Relaxed structures: amorphous SiO2/HfO2 with an oxide layer of 50% Ba and 50% Cs

Each slab has the added oxide between SiO2 below and HfO2 above. Learned potentials melted, quenched and relaxed it. DFT then relaxed only its middle, for up to 12 steps.

A slab (Ba4Cs4Hf24O102Si24), relaxed in r2SCAN:
158
Lattice="10.5 0 0 0 10.5 0 0 0 30" pbc="T T F"
O 5.676 0.878 5.112
O 5.989 3.707 5.244
O 4.788 8.552 5.328
O 7.83 5.786 5.519
O 5.156 6.067 5.874
Si 5.198 10.013 5.931
Si 5.959 2.256 5.994
Si 6.423 5.077 6.02
O -0.001 6.681 5.967
O 2.629 6.923 6.006
Si 4.192 7.309 6.234
O 2.158 2.069 6.388
O 1.403 4.589 6.383
Si 8.938 6.659 6.374
O 8.448 8.192 6.367
O 8.978 0.225 6.602
O 7.445 2.252 6.617
O 3.774 10.405 6.6
Si 1.363 6.176 6.707
O 10.113 2.678 6.91
O 6.44 9.789 6.952
O 4.737 2.256 7.094
Si 1.163 3.161 7.07
Si 3.377 1.341 7.184
Si 8.837 1.728 7.215
Si 8.029 9.513 7.16
O 6.666 4.734 7.614
O 4.245 7.67 7.831
O 8.926 6.031 7.885
O 1.363 6.406 8.334
O 6.693 7.176 8.455
O 1.645 3.34 8.626
Si 7.486 5.762 8.568
O 2.813 1.052 8.681
O 8.643 1.626 8.822
O 8.263 9.516 8.77
Si 5.213 7.354 9.072
Si 2.34 2.278 9.732
Si 0.461 6.379 9.708
Cs 2.226 9.151 9.696
O 10.106 7.781 9.767
O 10.085 5.041 9.98
O 4.995 5.979 9.967
O 7.46 5.215 10.088
O 4.998 8.568 10.078
Si 9.028 8.98 10.075
O 3.587 3.17 10.314
Si 8.774 1.253 10.399
O 9.71 10.363 10.613
O 1.685 1.386 10.838
O 1.554 6.42 10.937
O 9.592 2.514 11.014
Si 6.127 5.46 11.026
O 7.91 8.412 11.068
O 7.427 1.086 11.169
Ba 5.228 0.257 11.316
Si 10.019 4.011 11.256
O 5.592 4.106 11.707
O 1.079 3.927 11.755
Si 4.037 3.56 11.856
Si 1.762 5.354 12.165
O 6.578 6.489 12.218
O 3.297 4.962 12.411
O 9.237 4.599 12.548
Si 7.702 7.656 12.47
O 3.89 2.315 12.778
O 9.139 7.117 12.944
Ba 1.091 1.277 13.314
O 0.915 5.876 13.452
O 7.152 8.728 13.536
Si 9.746 5.768 13.627
Cs 6.686 3.247 14.445
Si 7.73 9.717 14.741
O 9.315 10.099 14.718
O 6.673 0.411 14.908
Cs 3.886 7.322 14.87
O 9.292 5.459 15.077
O 2.093 1.193 15.478
O 4.941 4.798 16.018
O 7.646 8.906 16.175
O 4.552 9.643 16.415
Cs 0.92 3.72 16.793
O 1.328 9.311 16.787
Hf 2.938 0.224 16.892
Hf 9.558 9.759 16.881
Hf 6.182 0.277 16.979
O 4.684 1.651 17.046
Ba 7.76 6.379 16.96
O 8.247 0.759 17.276
Si 4.679 5.081 17.538
O 4.605 6.689 17.734
O 9.76 7.933 17.853
O 8.94 4.274 18.126
O 3.395 4.37 18.363
O 5.91 4.362 18.521
O 2.708 1.395 18.637
O 10.437 10.308 18.633
Hf 1.113 8.469 18.679
O 6.156 9.594 18.698
O 6.295 1.687 18.889
Hf 4.393 2.482 18.948
O 3.051 9.245 18.867
Hf 7.851 3.013 19.069
Hf 4.878 8.08 19.235
O 1.594 6.605 19.269
O 6.7 6.931 19.546
Ba 9.627 6.049 20.158
O 8.38 1.536 20.308
Hf 2.678 5.212 20.293
Hf 2.708 0.214 20.421
Hf 6.469 0.16 20.419
Hf 9.927 0.273 20.498
O 4.475 1.25 20.54
Hf 5.972 5.376 20.471
O 4.284 6.56 20.501
O 7.699 4.172 20.693
O 0.996 9.13 20.722
O 1.08 1.268 20.787
O 4.427 3.942 20.754
O 1.112 4.25 20.853
O 4.765 9.257 20.901
O 8.072 9.486 20.886
O 2.782 5.206 22.517
O 6.28 5.209 22.517
O 9.773 5.21 22.518
O 2.781 10.456 22.518
O 6.281 10.459 22.518
O 9.774 10.461 22.519
O 2.786 2.68 22.709
O 6.286 2.682 22.715
O 9.785 2.684 22.715
O 2.787 7.93 22.71
O 6.287 7.933 22.715
O 9.784 7.934 22.715
Hf 1.036 3.796 23.001
Hf 4.536 3.797 23.002
Hf 8.034 3.8 23.004
Hf 1.036 9.046 23.002
Hf 4.537 9.047 23.003
Hf 8.035 9.05 23.006
Hf 2.786 1.211 24.101
Hf 6.286 1.212 24.104
Hf 9.785 1.214 24.104
Hf 2.786 6.46 24.1
Hf 6.286 6.46 24.103
Hf 9.785 6.463 24.103
O 1.038 2.358 24.528
O 4.534 2.359 24.529
O 8.037 2.362 24.53
O 1.032 5.167 24.469
O 4.535 5.166 24.473
O 8.031 5.17 24.476
O 1.038 7.608 24.527
O 4.535 7.608 24.529
O 8.037 7.611 24.53
O 1.032 10.417 24.471
O 4.536 10.417 24.474
O 8.031 10.421 24.479

A slab (Ba4Cs4Hf24O102Si24), relaxed in r2SCAN:
158
Lattice="10.5 0 0 0 10.5 0 0 0 30" pbc="T T F"
O 0.797 4.043 5.348
O 8.543 4.627 5.324
O 10.306 6.548 5.346
O 1.223 1.496 5.355
O 3.434 2.932 5.639
O 5.775 4.204 5.585
O 0.224 9.252 5.684
Si 10.056 5 5.828
Si 1.808 2.898 5.964
Si 1.114 0.074 6.136
Si 7.151 4.893 6.148
O 6.842 6.506 6.18
O 2.092 7.518 6.176
Si 0.482 7.724 6.228
O 2.669 10.062 6.189
Si 4.738 3.371 6.542
O 4.549 8.046 6.486
Si 3.081 8.616 6.824
Si 5.918 7.465 7.117
O 5.706 2.26 7.312
O 0.391 0.531 7.504
O 10.038 4.964 7.459
O 1.788 3.089 7.601
O 7.397 4.171 7.595
O 6.677 8.809 7.599
O 8.363 1.619 7.689
O 4.088 4.281 7.738
O 0.072 7.45 7.803
Si 7.131 2.637 8.079
Si 9.507 0.617 8.312
O 5.611 6.534 8.409
O 2.691 8.867 8.389
O 8.942 9.605 8.416
Si 2.647 4.184 8.474
O 1.87 5.605 8.463
Si 0.286 5.98 8.484
Si 7.537 9.067 8.944
O 9.862 1.257 9.739
O 6.998 2.658 9.686
O 4.435 10.101 9.726
O 7.536 7.638 9.756
O 2.872 3.501 9.877
Si 6.235 6.661 9.899
Si 2.926 9.498 9.879
O 10.29 5.871 9.991
O 6.959 10.099 10.047
O 2.014 0.209 10.46
O 6.588 5.272 10.636
Si 5.558 10.286 10.848
O 5.106 7.169 10.923
O 9.942 3.55 11.139
O 2.922 8.373 11.075
Si 9.777 1.951 11.177
Si 6.921 2.265 11.236
O 5.666 1.275 11.44
Si 2.818 3.801 11.446
Si 0.038 5.077 11.405
O 1.634 4.847 11.726
O 8.296 1.635 11.793
O 4.229 4.485 11.835
Si 1.912 0.851 12.011
Si 5.78 4.837 11.991
Si 4.232 8.032 11.991
O 2.64 2.348 12.109
O 5.21 9.359 12.132
O 0.317 1.24 12.164
O 6.588 3.448 12.294
O 9.853 5.843 12.577
Cs 9.839 8.829 12.956
O 2.429 10.44 13.161
O 6.047 5.765 13.298
O 4.003 7.283 13.396
Cs 4.66 1.566 14.143
Ba 8.387 4.624 14.138
Si 4.812 6.194 14.421
O 4.082 4.863 14.86
O 9.487 9.721 15.547
O 5.425 6.972 15.709
O 9.385 5.671 16.12
Cs 1.749 10.35 16.193
O 7.588 3.493 16.272
Cs 1.676 4.933 16.53
O 5.393 0.946 16.731
Ba 8.43 1.027 16.855
Ba 5.182 3.531 17.333
Ba 9.327 8.106 17.295
Hf 8.627 4.599 17.537
Hf 5.407 7.089 17.786
O 9.926 3.149 18.076
O 7.048 5.856 18.116
O 4.03 8.598 18.176
O 6.702 8.758 18.153
Hf 5.247 10.35 18.236
O 10.246 0.179 18.299
O 4.03 5.734 18.271
O 10.135 5.592 18.877
O 3.496 0.381 19.091
O 6.822 0.51 19.281
O 3.248 3.393 19.34
O 7.054 3.573 19.307
O 0.044 8.443 19.674
O 5.668 7.125 19.943
Hf 10.326 3.391 20.016
Hf 3.359 5.245 20.141
Hf 3.29 8.795 20.128
Hf 10.391 0.067 20.167
Hf 6.967 5.486 20.248
O 2.336 7.071 20.165
Hf 7.017 8.741 20.237
O 1.143 1.902 20.326
Hf 10.432 6.692 20.438
O 8.28 7.149 20.384
Hf 3.186 1.741 20.485
O 9.069 1.881 20.478
Hf 7.023 1.983 20.582
O 1.414 4.693 20.84
O 5.118 9.472 20.824
O 5.091 2.052 20.899
O 8.79 4.614 20.932
O 5.161 4.767 20.918
O 8.586 9.794 20.92
O 1.828 9.908 20.881
O 3.397 0.683 22.491
O 6.902 0.683 22.491
O 10.39 0.686 22.496
O 3.406 5.938 22.496
O 6.901 5.936 22.5
O 10.4 5.939 22.505
O 3.401 3.409 22.682
O 6.9 3.408 22.691
O 10.398 3.412 22.694
O 3.397 8.658 22.69
O 6.9 8.655 22.692
O 10.396 8.658 22.697
Hf 1.651 4.528 22.98
Hf 5.151 4.527 22.979
Hf 8.648 4.528 22.986
Hf 1.647 9.775 22.979
Hf 5.149 9.771 22.973
Hf 8.646 9.775 22.98
Hf 3.399 1.94 24.073
Hf 6.897 1.935 24.077
Hf 10.397 1.94 24.081
Hf 3.399 7.189 24.083
Hf 6.898 7.188 24.087
Hf 10.398 7.191 24.09
O 1.646 0.648 24.447
O 5.149 0.644 24.442
O 8.644 0.645 24.453
O 1.652 3.088 24.502
O 5.146 3.086 24.503
O 8.646 3.087 24.51
O 1.657 5.896 24.455
O 5.15 5.894 24.456
O 8.648 5.896 24.462
O 1.648 8.339 24.51
O 5.148 8.337 24.506
O 8.646 8.339 24.515

A slab (Ba4Cs4Hf24O102Si24), relaxed in r2SCAN:
158
Lattice="10.5 0 0 0 10.5 0 0 0 30" pbc="T T F"
O 4.267 8.167 5.228
O 5.078 5.465 5.282
O 4.216 2.88 5.357
O 3.462 0.288 5.471
O 9.48 2.924 5.668
O 6.843 3.628 5.721
O 1.594 2.156 5.751
Si 5.203 6.975 5.907
O 1.657 8.867 5.867
Si 3.172 1.799 6.028
Si 5.261 3.991 5.982
O 6.788 7.422 6.01
Si 3.259 9.254 5.979
O 10.28 0.239 6.104
O 8.656 5.58 6.191
O 9.494 8.159 6.24
Si 0.085 1.847 6.3
Si 8.335 3.964 6.295
Si 0.212 9.227 6.591
Si 8.275 7.118 6.672
O 4.516 6.729 7.347
O 3.715 9.208 7.549
O 3.427 1.845 7.639
O 4.916 3.97 7.594
O 0.013 2.103 7.901
O 8.313 3.641 7.876
O 0.502 9.185 8.209
O 8.092 7.309 8.292
Si 3.869 7.798 8.347
Si 4.4 2.756 8.567
Si 9.313 2.744 8.769
O 2.362 7.375 8.775
O 5.733 1.923 8.962
O 8.409 1.55 9.339
Si 1.03 8.158 9.302
O 10.13 3.738 9.745
O 10.209 7.321 9.712
O 3.518 3.196 9.836
Si 8.601 7.228 9.822
O 4.542 7.949 9.852
Si 6.983 1.811 10.061
O 8.14 5.813 10.529
O 1.506 9.1 10.488
O 2.31 1.054 10.574
O 7.89 8.464 10.602
O 7.239 3.255 10.847
O 0.992 5.683 11.044
O 6.928 0.513 11.056
Si 0.353 4.211 11.121
Si 2.87 2.447 11.183
Cs 4.821 5.131 11.284
Si 4.095 8.172 11.444
Si 2.192 10.203 11.408
Si 8.061 4.529 11.547
O 1.506 3.224 11.617
Si 7.848 9.74 11.615
O 3.712 9.715 11.741
O 2.846 7.24 11.908
O 9.389 10.125 11.929
O 9.543 4.142 12.103
O 3.902 2.357 12.367
Si 1.372 6.634 12.354
O 5.349 7.786 12.368
O 0.27 7.86 12.517
O 1.329 10.295 12.774
O 7.258 4.887 12.864
O 7.182 9.383 13.043
Si 10.44 9.409 13.011
O 1.282 5.708 13.619
Si 6.122 8.316 13.733
O 4.994 5.32 14.115
Ba 5.22 1.264 14.309
Si 6.548 5.376 14.284
Cs 9.494 2.173 14.447
O 6.962 7.026 14.359
O 9.937 9.453 14.491
O 5.3 9.102 14.827
Ba 9.773 6.749 15.107
Ba 2.918 4.484 15.241
O 7.224 4.527 15.467
O 1.182 2.769 15.998
Cs 2.057 10.267 16.028
O 4.702 2.641 16.253
O 1.216 7.445 16.297
Ba 5.561 7.101 17.226
O 9.198 2.962 17.255
O 3.466 5.849 17.265
O 8.518 5.983 17.253
Hf 7.669 4.135 17.554
Cs 8.898 10.018 17.705
Hf 0.66 3.077 17.798
Hf 2.001 6.898 17.948
O 3.415 8.463 18.14
Hf 4.628 2.892 18.184
O 2.675 3.486 18.434
O 5.805 4.718 18.352
O 0.61 5.147 18.524
O 4.205 0.997 18.606
O 0.708 1.226 18.575
O 6.78 2.366 18.624
O 0.209 7.929 18.876
Hf 9.296 6.341 19.103
O 7.645 7.6 19.336
O 8.119 4.719 19.543
Hf 3.686 9.873 19.454
Hf 2.442 4.498 20.24
O 2.204 6.604 20.216
O 7.327 10.209 20.27
Hf 7.575 1.667 20.407
O 4.327 3.873 20.365
O 1.999 9.941 20.408
Hf 0.671 1.136 20.544
Hf 6.231 4.718 20.463
O 9.448 2.232 20.62
Hf 0.878 8.158 20.73
O 1.461 2.957 20.853
Hf 6.769 8.416 20.893
O 4.929 9.478 20.866
O 5.65 6.562 20.973
O 9.905 6.678 21.023
O 10.075 9.875 21.023
O 6.525 2.964 21.363
O 2.964 1.203 22.581
O 8.214 1.2 22.582
O 2.964 4.701 22.583
O 8.211 4.702 22.583
O 2.964 8.202 22.58
O 8.214 8.198 22.581
O 0.244 1.199 22.781
O 5.492 1.202 22.782
O 0.242 4.697 22.782
O 5.492 4.705 22.781
O 0.242 8.2 22.779
O 5.493 8.203 22.779
Hf 9.631 2.948 23.067
Hf 4.381 2.953 23.066
Hf 9.631 6.449 23.066
Hf 4.38 6.454 23.066
Hf 4.381 9.951 23.066
Hf 9.632 9.95 23.066
Hf 1.72 1.198 24.169
Hf 6.967 1.2 24.168
Hf 1.717 4.697 24.169
Hf 6.966 4.702 24.169
Hf 1.717 8.198 24.167
Hf 6.969 8.2 24.168
O 3.015 2.949 24.539
O 8.262 2.95 24.538
O 3.015 6.452 24.54
O 8.266 6.453 24.54
O 3.015 9.95 24.539
O 8.264 9.953 24.538
O 0.574 2.947 24.594
O 5.821 2.954 24.594
O 0.575 6.448 24.591
O 5.824 6.454 24.593
O 0.574 9.948 24.593
O 5.823 9.951 24.593

A slab (Ba4Cs4Hf24O102Si24), relaxed in r2SCAN:
158
Lattice="10.5 0 0 0 10.5 0 0 0 30" pbc="T T F"
O 6.141 0.869 5.188
O 4.824 8.987 5.309
O 6.362 3.542 5.414
O 5.346 5.989 5.366
O 8.602 1.873 5.475
O 3.577 0.885 5.808
Si 7.016 2.098 5.815
Si 4.957 0.007 5.916
O 0.947 1.643 5.949
O 10.083 3.88 5.938
O 1.465 5.712 6.042
O 9.335 6.486 5.999
Si 5.143 7.518 5.976
Si 9.977 2.309 6.283
Si 5.979 4.816 6.344
Si 10.425 5.354 6.494
O 6.708 7.78 6.456
Si 2.174 0.802 6.629
O 1.809 9.721 6.6
O 3.753 7.246 6.839
Si 7.979 6.825 6.874
O 7.331 5.355 7.063
Si 2.366 6.455 7.193
O 6.782 2.084 7.427
O 5.356 10.391 7.513
O 5.014 4.557 7.625
O 1.222 7.476 7.738
O 9.706 1.882 7.83
Si 1.21 9.049 7.948
O 10.347 5.186 8.109
O 2.41 1.189 8.225
O 8.545 7.534 8.194
O 10.334 9.829 8.223
Si 6.513 0.741 8.284
O 2.702 5.34 8.32
O 7.905 10.429 8.303
Si 9.359 0.531 8.664
Si 4.13 4.897 8.941
O 2.156 9.322 9.232
Si 2.535 0.351 9.604
O 4.069 3.411 9.66
Si 0.096 5.494 9.68
O 6.22 1.148 9.797
Si 8.301 7.401 9.842
Cs 7.479 3.765 9.852
O 9.443 1.074 10.203
O 3.941 0.292 10.288
O 0.42 4.006 10.263
O 9.181 6.023 10.269
O 4.387 5.593 10.377
O 1.188 6.474 10.397
O 6.851 7.191 10.364
O 9.168 8.631 10.518
O 1.51 0.971 10.673
Si 5.232 0.83 11.08
Si 4.162 4.011 11.233
Si 0.072 1.064 11.381
O 4.931 2.333 11.739
Si 1.071 3.777 11.733
O 2.662 3.694 11.823
Si 1.258 6.679 12.043
Si 9.502 8.846 12.093
O 5.69 10.331 12.165
O 0.232 2.458 12.269
O 10.291 10.274 12.297
Ba 5.204 7.883 12.358
O 5.098 4.521 12.498
O 10.496 7.617 12.548
O 0.724 5.127 12.614
O 2.621 7.115 12.629
O 7.266 3.059 12.913
O 8.159 8.777 12.938
Si 5.687 3.049 13.167
Ba 8.645 5.03 13.432
O 4.984 2.618 14.474
Si 7.923 8.57 14.602
Cs 2.676 0.864 14.821
O 8.252 6.984 14.793
O 6.371 8.656 14.895
Cs 3.202 4.87 15.027
O 9.088 9.292 15.374
Cs 8.442 1.77 15.538
Ba 0.401 7.395 15.832
O 8.629 4.95 16.316
O 5.551 5.368 16.29
Hf 7.192 6.351 16.459
O 2.285 8.909 16.523
Ba 5.201 9.543 17.238
O 7.462 8.05 17.652
O 3.487 3.259 17.894
O 7.265 0.39 17.988
O 10.449 0.419 18.016
O 3.237 0.495 17.967
O 0.103 3.205 18.026
O 7.031 3.192 17.995
O 0.296 5.741 17.992
O 10.417 8.395 18.025
O 3.425 5.751 18.08
Hf 1.651 9.708 18.226
Hf 5.256 4.353 18.296
O 7.077 5.632 18.344
Hf 8.833 4.285 18.357
Hf 8.791 9.618 18.426
Hf 1.82 4.329 18.547
O 5.226 8.04 19.306
Hf 6.966 1.693 19.544
O 1.984 8.124 19.472
Hf 0.048 1.749 19.609
Hf 3.567 1.658 19.566
Hf 0.06 6.991 19.57
O 5.24 2.887 19.701
Hf 3.592 6.925 19.661
Hf 6.988 7.118 19.651
O 8.777 2.81 19.783
O 1.823 2.863 19.905
O 8.732 8.161 19.895
O 5.249 5.562 20.047
O 8.976 5.583 19.978
O 1.716 0.336 20.062
O 8.821 0.311 20.075
O 5.261 0.428 20.052
O 1.765 5.619 20.115
O 0.039 1.494 21.718
O 3.532 1.497 21.716
O 7.04 1.494 21.714
O 0.038 6.743 21.712
O 3.532 6.746 21.712
O 7.04 6.744 21.71
O 0.043 4.216 21.908
O 3.54 4.22 21.907
O 7.042 4.218 21.902
O 0.042 9.467 21.907
O 3.54 9.471 21.906
O 7.042 9.469 21.908
Hf 1.79 0.088 22.2
Hf 5.292 0.086 22.198
Hf 8.793 0.085 22.2
Hf 1.79 5.337 22.199
Hf 5.293 5.335 22.194
Hf 8.793 5.335 22.195
Hf 0.042 2.75 23.301
Hf 3.541 2.753 23.299
Hf 7.043 2.752 23.295
Hf 0.041 7.999 23.297
Hf 3.54 8.002 23.297
Hf 7.042 7.998 23.295
O 1.79 1.461 23.672
O 5.29 1.461 23.666
O 8.792 1.458 23.67
O 1.793 3.903 23.729
O 5.294 3.901 23.722
O 8.79 3.901 23.724
O 1.788 6.71 23.668
O 5.291 6.71 23.662
O 8.79 6.707 23.665
O 5.291 9.15 23.725
O 8.792 9.148 23.727
O 1.792 9.152 23.726

A slab (Ba4Cs4Hf24O102Si24), relaxed in r2SCAN:
158
Lattice="10.5 0 0 0 10.5 0 0 0 30" pbc="T T F"
O 1.266 4.502 5.192
O 0.423 7.21 5.301
O 9.204 5.132 5.37
O 2.024 1.841 5.518
O 6.231 4.824 5.557
O 7.524 7.031 5.626
O 1.295 9.807 5.586
O 9.134 9.117 5.741
O 6.347 9.361 5.707
Si 0.225 5.643 5.757
O 3.734 3.728 5.902
Si 2.143 3.384 6.021
Si 7.704 5.474 5.964
Si 0.193 8.676 6.026
O 3.873 10.435 6.11
Si 7.675 8.526 6.188
Si 2.305 0.413 6.252
Si 4.957 4.532 6.586
Si 5.14 9.681 6.783
O 4.251 5.845 7.224
O 0.579 5.734 7.351
O 7.866 5.01 7.513
O 4.654 8.32 7.522
O 1.551 3.405 7.563
O 0.396 8.59 7.618
O 2.048 0.667 7.835
O 5.615 3.677 7.803
O 7.579 8.41 7.813
O 5.914 10.472 7.984
O 7.849 2.363 8.252
Si 7.139 3.821 8.332
Si 4.088 7.032 8.312
Si 1.022 4.642 8.475
O 2.556 7.418 8.662
Si 7.001 9.549 8.807
Si 1.189 8.236 8.966
O 8.197 0.023 9.312
Si 2.281 0.535 9.403
O 10.264 4.682 9.504
O 2.251 4.626 9.574
Si 7.775 1.538 9.685
O 4.82 6.776 9.696
O 1.508 9.637 9.787
O 3.823 0.439 9.87
O 7.027 4.356 9.85
O 0.348 7.3 9.967
O 1.724 1.925 10.086
O 6.461 8.75 10.129
O 6.264 1.489 10.259
O 4.113 2.98 10.46
Si 2.539 3.309 10.511
Si 10.196 5.95 10.552
Si 4.731 1.482 10.784
O 8.722 2.137 10.838
O 8.647 6.275 10.76
Si 5.513 7.622 10.925
Si 7.421 5.282 11.103
O 6.319 6.328 11.624
O 2.103 3.626 12.035
O 0.348 5.57 11.976
O 4.728 8.329 12.078
O 4.62 1.173 12.325
O 7.822 4.229 12.279
Si 8.603 2.756 12.357
Cs 1.832 0.225 12.81
O 10.141 3.108 12.772
Si 0.812 4.248 12.853
O 7.907 1.813 13.418
Ba 6.259 10.097 13.418
Cs 4.992 3.896 13.632
O 1.164 4.622 14.327
Cs 2.807 7.178 14.684
Cs 8.791 6.316 14.881
O 4.581 9.725 15.309
O 1.898 9.971 15.47
O 6.886 4.491 16.029
Ba 8.325 2.41 16.081
O 7.31 9.948 16.077
O 4.304 5.173 16.207
Si 3.28 10.318 16.166
O 6.268 7.057 16.485
O 3.494 1.401 16.611
Ba 2.14 3.774 16.589
Si 5.785 5.455 16.734
Ba 10.067 9.574 16.662
O 0.274 7.186 16.863
Hf 5.778 9.082 16.952
O 0.132 1.885 17.093
O 3.71 9.601 17.589
O 5.905 5.261 18.43
O 5.748 0.084 18.614
O 1.509 5.273 18.597
O 8.748 8.058 18.631
Hf 3.667 1.111 18.691
O 8.579 2.735 18.732
O 8.844 5.466 18.726
Hf 0.014 6.632 18.679
O 5.66 8.02 18.72
O 1.711 0.133 18.789
O 8.92 0.254 18.861
Hf 0.155 1.519 19.013
O 5.186 2.534 19.137
O 2.342 2.631 19.131
Hf 7.224 6.837 19.14
Hf 7.093 1.523 19.396
O 0.383 8.213 19.955
Hf 5.481 4.228 20.226
Hf 8.871 4.114 20.278
Hf 1.778 4.26 20.26
Hf 5.346 9.209 20.325
Hf 8.968 9.324 20.295
O 0.087 2.997 20.379
O 3.595 8.25 20.449
Hf 1.979 9.365 20.368
O 3.751 0.29 20.629
O 3.675 4.968 20.697
O 7.107 5.503 20.734
O 7.206 8.174 20.679
O 0.121 0.152 20.831
O 7.183 0.182 20.836
O 7.118 2.992 20.757
O 0.077 5.485 20.776
O 1.901 4.283 22.432
O 5.405 4.274 22.435
O 8.901 4.278 22.432
O 1.897 9.529 22.431
O 5.403 9.525 22.437
O 8.893 9.528 22.435
O 5.402 1.55 22.64
O 1.902 1.553 22.633
O 8.9 1.553 22.636
O 1.9 6.805 22.617
O 5.399 6.799 22.625
O 8.897 6.802 22.622
Hf 0.149 0.439 22.921
Hf 3.65 0.439 22.927
Hf 7.151 0.436 22.928
Hf 0.148 5.688 22.91
Hf 3.647 5.686 22.915
Hf 7.149 5.683 22.915
Hf 1.902 3.025 24.018
Hf 5.403 3.021 24.022
Hf 8.903 3.024 24.02
Hf 1.898 8.269 24.011
Hf 5.4 8.266 24.015
Hf 8.898 8.267 24.014
O 0.153 1.873 24.449
O 0.151 4.313 24.383
O 3.649 4.312 24.387
O 7.154 4.311 24.39
O 0.149 7.117 24.437
O 3.646 7.117 24.441
O 7.148 7.115 24.442
O 0.145 9.558 24.386
O 3.644 9.557 24.39
O 7.147 9.555 24.395
O 3.651 1.872 24.454
O 7.153 1.87 24.456

A slab (Ba4Cs4Hf24O102Si24), relaxed in r2SCAN:
158
Lattice="10.5 0 0 0 10.5 0 0 0 30" pbc="T T F"
O 4.432 2.27 5.124
O 1.666 3.479 5.241
O 6.175 0.134 5.409
O 7.003 2.709 5.542
O 9.395 3.806 5.468
O 8.606 9.774 5.793
Si 5.783 1.675 5.851
Si 3.135 2.977 5.857
O 7.207 5.324 6.084
O 6.801 7.912 6.066
O 0.163 8.031 6.116
Si 0.353 3.848 6.192
Si 7.929 3.869 6.194
Si 7.053 9.508 6.235
O 0.58 0.2 6.349
O 3.737 4.37 6.422
Si 10.016 9.482 6.532
O 2.503 6.864 6.569
O 0.433 5.36 6.809
O 2.725 1.775 6.862
Si 6.63 6.561 6.971
Si 0.928 6.899 7.022
Si 3.577 5.791 7.168
O 0.365 2.667 7.339
O 5.041 6.431 7.259
Si 1.262 1.297 7.352
O 5.627 1.62 7.485
O 8.175 3.65 7.781
O 6.676 9.743 7.808
O 9.646 9.429 8.1
O 7.392 6.573 8.415
Si 6.426 0.661 8.543
O 2.892 5.455 8.599
O 0.65 7.372 8.577
O 1.536 0.612 8.781
O 7.923 1.244 8.806
Si 8.18 2.795 9.136
Si 10.301 8.573 9.31
Si 8.183 6.604 9.826
O 5.624 0.356 9.913
O 9.595 2.932 9.895
O 9.334 5.475 9.942
Si 3.325 5.211 10.147
O 9.009 7.983 10.099
O 7.035 3.241 10.203
O 4.945 5.304 10.215
Si 1.585 0.322 10.334
O 0.605 9.485 10.428
O 4.576 8.455 10.637
O 3.108 0.051 10.687
O 2.896 3.747 10.725
Si 9.687 4.213 10.891
Si 4.623 10.071 10.912
O 1.147 1.65 11.129
O 7.162 6.433 11.054
O 2.804 6.471 11.078
Si 5.839 5.635 11.53
O 0.618 4.253 11.585
Si 1.744 3.078 11.683
Si 3.857 7.516 11.777
Si 7.195 3.207 11.87
O 8.609 4.073 12.074
O 6.103 4.311 12.394
O 5.013 6.631 12.498
O 4.992 10.273 12.476
Cs 8.562 10.064 12.597
O 7.216 1.875 12.651
O 3.222 8.441 12.925
O 2.124 2.809 13.207
O 2.671 0.311 13.677
Si 3.926 9.793 13.675
O 0.202 1.085 14.242
Si 1.732 1.534 14.235
Cs 0.945 7.762 14.442
Cs 8.846 3.296 14.89
O 4.554 9.539 15.088
O 2.238 2.002 15.697
O 1.631 5.308 15.799
Cs 5.54 5.576 16.46
Ba 5.069 1.323 16.618
Hf 1.972 3.753 16.84
Ba 10.216 0.577 16.96
O 7.033 2.887 17.084
Ba 9.985 6.038 17.136
O 10.361 8.503 17.067
O 0.063 3.31 17.321
O 3.889 3.542 17.411
Ba 3.534 8.632 18.264
O 5.81 9.921 18.701
O 1.427 10.066 18.708
O 1.824 4.567 18.827
O 1.473 7.167 18.897
O 5.609 7.191 18.91
O 9.003 1.895 19.037
Hf 7.168 3.034 19.024
O 8.738 9.781 18.97
O 5.277 1.942 19.066
O 1.918 2.124 19.127
O 8.797 7.238 19.054
Hf 0.051 8.621 19.176
O 8.657 4.478 19.299
Hf 0.095 3.272 19.428
Hf 7.114 8.571 19.434
Hf 3.714 3.298 19.462
O 5.758 4.439 19.562
O 3.59 10.055 20.399
Hf 5.336 0.531 20.531
Hf 1.854 0.584 20.495
Hf 1.847 5.997 20.49
Hf 8.851 0.579 20.61
Hf 8.982 5.994 20.632
Hf 5.195 6.104 20.567
O 3.536 4.815 20.725
O 0.173 4.784 20.782
O 0.082 9.965 20.811
O 7.142 1.966 20.936
O 0.079 1.997 21.041
O 7.102 7.015 21.034
O 0.047 7.292 21.019
O 3.539 7.265 20.962
O 7.063 9.834 20.978
O 3.642 1.996 21.067
O 1.838 0.819 22.69
O 5.34 0.822 22.69
O 8.846 0.818 22.691
O 1.837 6.068 22.691
O 5.336 6.071 22.689
O 8.846 6.07 22.691
O 1.838 3.347 22.887
O 5.335 3.35 22.883
O 8.835 3.347 22.888
O 1.834 8.597 22.89
O 5.334 8.598 22.887
O 8.832 8.596 22.889
Hf 0.086 2.234 23.174
Hf 3.586 2.235 23.174
Hf 7.084 2.237 23.175
Hf 0.084 7.484 23.177
Hf 3.583 7.486 23.176
Hf 7.083 7.485 23.177
Hf 1.837 4.82 24.275
Hf 5.335 4.821 24.274
Hf 8.838 4.82 24.275
Hf 1.835 10.071 24.276
Hf 5.335 10.072 24.275
Hf 8.835 10.07 24.276
O 0.087 0.864 24.648
O 3.585 0.866 24.647
O 7.087 0.865 24.645
O 3.585 6.116 24.648
O 7.086 6.114 24.646
O 0.087 3.674 24.698
O 3.587 3.675 24.7
O 7.083 3.675 24.7
O 0.088 6.115 24.65
O 0.083 8.924 24.7
O 3.586 8.926 24.701
O 7.081 8.924 24.703
